Relaxed surfaces of SmH5Se2O8 (P212121)

Miller indices refer to the conventional cell with roughly a = 6.8 Å, b = 7.2 Å, c = 17.7 Å. A slab's termination, or an adsorbate's site, needn't be the most stable one. Unless it was free, the lattice is the bulk crystal's, which may come from another functional.

A (001) slab (20 H, 32 O, 8 Se and 4 Sm atoms), relaxed in r2SCAN+rVV10 with the first 38 atoms held:
64
Lattice="6.717 0 0 0 6.9944 0 0 0 33.1052" pbc="T T F"
Se 2.31 4.713 12.142
O 5.425 2.402 12.236
O 5.429 6.913 12.472
O 1.288 3.416 12.601
O 1.292 5.899 12.837
Se 4.407 1.216 12.931
Sm 5.884 4.643 13.044
O 3.548 4.605 13.285
O 0.887 1.097 14.494
H 3.043 5.489 14.768
O 6.2 3.29 14.862
O 5.853 5.98 15.136
H 1.908 6.448 15.165
H 6.376 6.805 15.156
Se 0.915 2.574 15.326
O 2.705 6.018 15.521
H 3.436 0.683 15.762
H 5.974 5.495 15.979
O 3.741 1.522 16.191
O 0.383 1.976 16.914
H 2.615 4.996 17.126
H 0.078 2.814 17.343
O 6.064 4.474 17.584
Se 4.273 0.923 17.779
H 3.018 3.686 17.949
H 5.267 4.044 17.94
O 2.495 4.511 17.969
O 2.841 0.207 18.243
H 6.402 5.003 18.337
O 4.246 2.4 18.612
O 0.189 5.887 19.82
Sm 2.526 5.849 20.061
Se 1.049 2.281 20.174
O 4.651 4.593 20.268
O 4.647 0.082 20.504
O 2.07 3.579 20.633
O 2.066 1.095 20.869
Se 5.668 5.778 20.963
H 0.612 5.323 8.142
O 6.359 5.307 8.123
H 0.362 2.038 9.316
O 4.61 2.036 9.375
Se 5.813 6.016 9.66
H 4.848 2.873 9.795
H 4.006 1.646 10.025
O 0.815 2.554 9.996
H 0.25 3.346 10.139
O 0.486 6.842 10.069
O 5.877 4.634 10.641
O 3.163 1.089 11.799
Sm 0.829 1.141 12.023
Sm 4.187 2.356 21.082
O 6.522 2.408 21.306
O 2.519 5.858 22.464
H 3.609 0.151 22.966
O 3.845 3.649 23.036
O 4.174 0.943 23.109
H 0.648 1.851 23.08
H 1.49 0.624 23.31
Se 2.454 4.476 23.445
O 1.251 1.461 23.73
H 3.72 1.459 23.789
O 3.001 5.185 24.982
H 3.971 5.169 24.964
